Relaxed structures: P-421c Pd4Se(100) on P-421c Pd4S(100)

1 cell of Pd4Se(100) on 1 of Pd4S(100), with [010] along [010]; the film is strained by −1.4% and −2.3% in the plane and +2.4% along its normal. The learned potential PET-MAD placed the film on the substrate, for up to three pairs of terminations. DFT then relaxed up to 6 Å on each side of the interface, with the rest of the substrate held and the rest of the film rigid, and the same atoms of each slab alone.

The interface (40 Pd, 5 S and 5 Se atoms), relaxed in r2SCAN+rVV10:
50
Lattice="5.1356 0 0 0 5.5993 0 0 0 40.32" pbc="T T F"
S 2.715 3.043 7.265
Pd 3.873 4.874 8.145
Pd 4.485 2.087 8.364
Pd 1.921 1.226 8.543
Pd 1.306 4.008 8.816
S 0.151 0.277 9.682
Pd 3.543 3.659 10.518
Pd 3.391 0.851 10.95
Pd 0.799 2.11 11.103
Pd 1.077 4.847 11.534
S 2.591 2.806 12.376
Pd 3.944 4.717 13.066
Pd 4.378 1.918 13.5
Pd 1.81 0.882 13.684
Pd 1.349 3.726 14.111
S 0.005 5.582 14.817
Pd 3.455 3.051 15.814
Pd 3.193 0.207 15.972
Pd 0.806 1.785 16.137
Pd 0.728 4.589 16.77
S 2.22 2.618 17.719
Pd 4.181 1.568 18.232
Pd 3.451 4.397 18.362
Pd 1.58 0.731 18.926
Pd 0.833 3.565 19.256
Pd 4.53 0.035 20.441
Pd 3.766 2.866 20.735
Pd 1.128 1.974 21.39
Pd 1.877 4.73 21.44
Se 3.184 0.999 22.242
Pd 4.633 4.546 22.94
Pd 4.983 1.732 23.726
Pd 2.486 2.948 23.716
Pd 2.005 0.109 24.241
Se 0.577 3.744 24.987
Pd 4.295 5.596 25.718
Pd 3.768 2.832 26.216
Pd 1.201 1.772 26.428
Pd 1.736 4.575 26.973
Se 3.123 0.903 27.668
Pd 4.523 4.571 28.382
Pd 5.036 1.746 28.912
Pd 2.453 2.844 29.089
Pd 1.989 0.026 29.627
Se 0.52 3.668 30.374
Pd 4.356 0.005 31.161
Pd 3.781 2.767 31.604
Pd 1.25 1.776 31.802
Pd 1.83 4.614 32.192
Se 3.124 0.893 33.071

The strained slab of P-421c Pd4Se(100) alone (20 Pd and 5 Se atoms), relaxed in r2SCAN+rVV10:
25
Lattice="5.1356 0 0 0 5.5993 0 0 0 25.6" pbc="T T F"
Pd 4.463 5.491 6.487
Pd 3.857 2.865 7.122
Pd 1.193 1.854 7.232
Pd 1.685 4.529 7.517
Se 3.095 0.792 8.187
Pd 4.59 4.571 9.085
Pd 4.972 1.721 9.616
Pd 2.479 2.856 9.742
Pd 1.996 0.061 10.303
Se 0.597 3.666 11.018
Pd 4.333 5.586 11.733
Pd 3.791 2.797 12.237
Pd 1.223 1.736 12.449
Pd 1.758 4.54 12.995
Se 3.146 0.867 13.689
Pd 4.546 4.536 14.404
Pd 5.058 1.711 14.933
Pd 2.476 2.808 15.111
Pd 2.011 5.59 15.649
Se 0.542 3.633 16.395
Pd 4.378 5.569 17.182
Pd 3.804 2.731 17.625
Pd 1.273 1.741 17.823
Pd 1.853 4.578 18.213
Se 3.147 0.858 19.092

The interface (40 Pd, 5 S and 5 Se atoms), relaxed in r2SCAN+rVV10:
50
Lattice="5.1356 0 0 0 5.5993 0 0 0 38.4" pbc="T T F"
Pd 3.388 5.065 6.546
Pd 4.132 2.45 6.948
Pd 0.961 4.241 7.242
Pd 1.669 1.624 7.357
S 4.918 0.487 7.771
Pd 3.116 3.959 8.966
Pd 3.356 1.111 9.444
Pd 0.556 2.837 9.718
Pd 0.802 5.594 9.782
S 2.556 2.82 10.84
Pd 3.944 4.717 11.519
Pd 4.378 1.918 11.954
Pd 1.81 0.882 12.138
Pd 1.376 3.682 12.572
S 5.124 5.592 13.342
Pd 3.749 3.675 14.079
Pd 3.309 0.874 14.522
Pd 0.745 1.902 14.702
Pd 1.181 4.693 15.153
S 2.554 2.802 15.901
Pd 3.92 4.711 16.643
Pd 4.365 1.902 17.067
Pd 1.791 0.885 17.265
Pd 1.368 3.676 17.749
S 0.006 5.55 18.454
Pd 3.8 3.653 19.178
Pd 3.287 0.805 19.625
Pd 0.684 1.843 19.822
Pd 1.169 4.706 20.36
Se 2.555 2.755 21.076
Pd 3.948 4.697 21.797
Pd 4.487 1.898 22.302
Pd 1.909 0.823 22.519
Pd 1.379 3.625 23.064
Se 5.132 5.558 23.765
Pd 3.749 3.62 24.458
Pd 3.212 0.831 24.989
Pd 0.645 1.891 25.201
Pd 1.18 4.687 25.746
Se 2.567 2.76 26.44
Pd 3.967 4.691 27.155
Pd 4.48 1.917 27.685
Pd 1.897 0.819 27.862
Pd 1.433 3.636 28.4
Se 5.1 5.594 29.146
Pd 3.8 3.658 29.933
Pd 3.225 0.896 30.377
Pd 0.694 1.887 30.574
Pd 1.275 4.649 30.965
Se 2.568 2.77 31.844

The interface (40 Pd, 5 S and 5 Se atoms), relaxed in r2SCAN+rVV10:
50
Lattice="5.1356 0 0 0 5.5993 0 0 0 38.4" pbc="T T F"
S 2.715 3.043 6.532
Pd 3.873 4.874 7.412
Pd 4.485 2.087 7.631
Pd 1.921 1.226 7.81
Pd 1.306 4.008 8.084
S 0.151 0.277 8.949
Pd 3.543 3.659 9.785
Pd 3.391 0.851 10.217
Pd 0.799 2.11 10.37
Pd 1.077 4.847 10.801
S 2.591 2.806 11.643
Pd 3.944 4.717 12.333
Pd 4.378 1.918 12.767
Pd 1.81 0.882 12.951
Pd 1.357 3.704 13.368
S 5.134 5.584 14.155
Pd 3.752 3.67 14.883
Pd 3.313 0.88 15.317
Pd 0.749 1.906 15.506
Pd 1.175 4.697 15.996
S 2.539 2.815 16.701
Pd 3.871 4.71 17.425
Pd 4.391 1.956 17.873
Pd 1.851 0.926 18.065
Pd 1.37 3.66 18.603
Se 5.12 0.003 19.321
Pd 3.724 3.658 20.045
Pd 3.187 0.858 20.544
Pd 0.628 1.932 20.764
Pd 1.157 4.728 21.308
Se 2.54 2.794 22.013
Pd 3.927 4.739 22.696
Pd 4.455 1.929 23.237
Pd 1.883 0.853 23.44
Pd 1.347 3.654 23.991
Se 5.109 5.595 24.692
Pd 3.712 3.667 25.366
Pd 3.176 0.865 25.915
Pd 0.608 1.925 26.127
Pd 1.143 4.721 26.672
Se 2.553 2.803 27.343
Pd 3.949 4.767 28.091
Pd 4.408 1.977 28.641
Pd 1.791 0.857 28.746
Pd 1.423 3.698 29.288
Se 5.041 5.587 30.187
Pd 3.678 3.698 30.873
Pd 3.112 1.044 31.141
Pd 0.67 2.026 31.293
Pd 1.293 4.624 31.854

The strained slab of P-421c Pd4Se(100) alone (20 Pd and 5 Se atoms), relaxed in r2SCAN+rVV10:
25
Lattice="5.1356 0 0 0 5.5993 0 0 0 25.6" pbc="T T F"
Se 0.002 5.589 6.559
Pd 3.841 3.684 7.369
Pd 3.196 0.816 7.798
Pd 0.578 1.822 8.073
Pd 1.159 4.678 8.495
Se 2.521 2.752 9.177
Pd 3.944 4.715 9.964
Pd 4.428 1.943 10.52
Pd 1.875 0.835 10.663
Pd 1.369 3.638 11.203
Se 5.109 5.58 11.93
Pd 3.712 3.658 12.6
Pd 3.175 0.856 13.149
Pd 0.608 1.917 13.361
Pd 1.143 4.713 13.907
Se 2.553 2.794 14.577
Pd 3.949 4.758 15.325
Pd 4.407 1.968 15.876
Pd 1.791 0.848 15.98
Pd 1.423 3.69 16.523
Se 5.041 5.579 17.421
Pd 3.677 3.689 18.108
Pd 3.111 1.035 18.375
Pd 0.67 2.018 18.527
Pd 1.293 4.615 19.088
